Relaxed crystal structures

MoTcO5 (C2/c), relaxed in r2SCAN:
{"group": "C2/c", "cell": {"a": 7.888, "b": 7.985, "c": 7.446, "beta": 118.71}, "sites": [["Tc", "4b", 0, 0.5, 0], ["Mo", "4e", 0, 0.1208, 0.25], ["O", "4e", 0, 0.5381, 0.25], ["O", "8f", 0.2087, -0.007, 0.3484], ["O", "8f", -0.0115, 0.2517, 0.0523]]}

K3FeMo2O9 (Cmcm), relaxed in r2SCAN:
{"group": "Cmcm", "cell": {"a": 16.573, "b": 8.96, "c": 7.196}, "sites": [["Fe", "4a", 0, 0, 0], ["K", "4c", 0, 0.6709, 0.25], ["K", "8e", 0.2474, 0, 0], ["Mo", "8g", 0.1272, 0.2547, 0.25], ["O", "4c", 0, 0.9603, 0.25], ["O", "8g", 0.1137, 0.4492, 0.25], ["O", "8g", 0.2327, 0.2256, 0.25], ["O", "16h", 0.0886, 0.1709, 0.0443]]}

KFeMoO5 (Pnna), relaxed in r2SCAN:
{"group": "Pnna", "cell": {"a": 5.491, "b": 5.75, "c": 18.715}, "sites": [["Fe", "4c", 0.25, 0, 0.2018], ["Mo", "4c", 0.25, 0, 0.9152], ["K", "4c", 0.25, 0, 0.4197], ["O", "4d", 0.1502, 0.25, 0.25], ["O", "8e", 0.9965, 0.8897, 0.1395], ["O", "8e", 0.637, 0.7743, 0.0333]]}

CsFeMoO5 (Pnna), relaxed in r2SCAN:
{"group": "Pnna", "cell": {"a": 5.806, "b": 6.033, "c": 19.934}, "sites": [["Fe", "4c", 0.25, 0, 0.2043], ["Mo", "4c", 0.25, 0, 0.9075], ["Cs", "4c", 0.25, 0, 0.4145], ["O", "4d", 0.2018, 0.25, 0.25], ["O", "8e", 1.0013, 0.9467, 0.1435], ["O", "8e", 0.699, 0.7698, 0.0429]]}

CsFeMoO5 (Pnma), relaxed in r2SCANh:
{"group": "Pnma", "cell": {"a": 5.875, "b": 5.854, "c": 19.64}, "sites": [["Cs", "4c", 0.0392, 0.25, 0.0787], ["Fe", "4c", 0.0344, 0.25, 0.2949], ["Mo", "4c", 0.4682, 0.25, 0.9049], ["O", "4c", 0.1382, 0.25, 0.5237], ["O", "4c", 0.1854, 0.25, 0.9289], ["O", "4c", 0.3304, 0.25, 0.273], ["O", "8d", 0.0286, 0.5018, 0.6443]]}

CsFeMoO5 (Cmcm), relaxed in r2SCAN:
{"group": "Cmcm", "cell": {"a": 9.019, "b": 27.485, "c": 5.973}, "sites": [["Cs", "4c", 0, 0.2585, 0.25], ["Cs", "4c", 0, 0.4393, 0.25], ["Fe", "8g", 0.1944, 0.0283, 0.25], ["Mo", "8g", 0.2982, 0.1594, 0.25], ["O", "8e", 0.2735, 0, 0], ["O", "4c", 0, 0.0391, 0.25], ["O", "8g", 0.2891, 0.095, 0.25], ["O", "4c", 0, 0.6786, 0.25], ["O", "16h", 0.2168, 0.1846, 0.0173]]}

CsFeMoO5 (P3121), relaxed in r2SCAN:
{"group": "P3_121", "cell": {"a": 8.297, "c": 8.536}, "sites": [["Cs", "3a", 0.6046, 0, "1/3"], ["Fe", "3a", 0.1077, 0, "1/3"], ["Mo", "3b", 0.5912, 0, "5/6"], ["O", "3b", 0.037, 0, "5/6"], ["O", "6c", 0.3508, 0.2037, 0.3822], ["O", "6c", 0.5925, 0.461, 0.6244]]}

CsFeMoO5 (Pnma), relaxed in r2SCAN+U:
{"group": "Pnma", "cell": {"a": 5.868, "b": 5.872, "c": 19.727}, "sites": [["Cs", "4c", 0.0419, 0.25, 0.0776], ["Fe", "4c", 0.038, 0.25, 0.2944], ["Mo", "4c", 0.469, 0.25, 0.9042], ["O", "4c", 0.1386, 0.25, 0.5241], ["O", "4c", 0.1842, 0.25, 0.9278], ["O", "4c", 0.3387, 0.25, 0.2752], ["O", "8d", 0.0308, 0.502, 0.645]]}
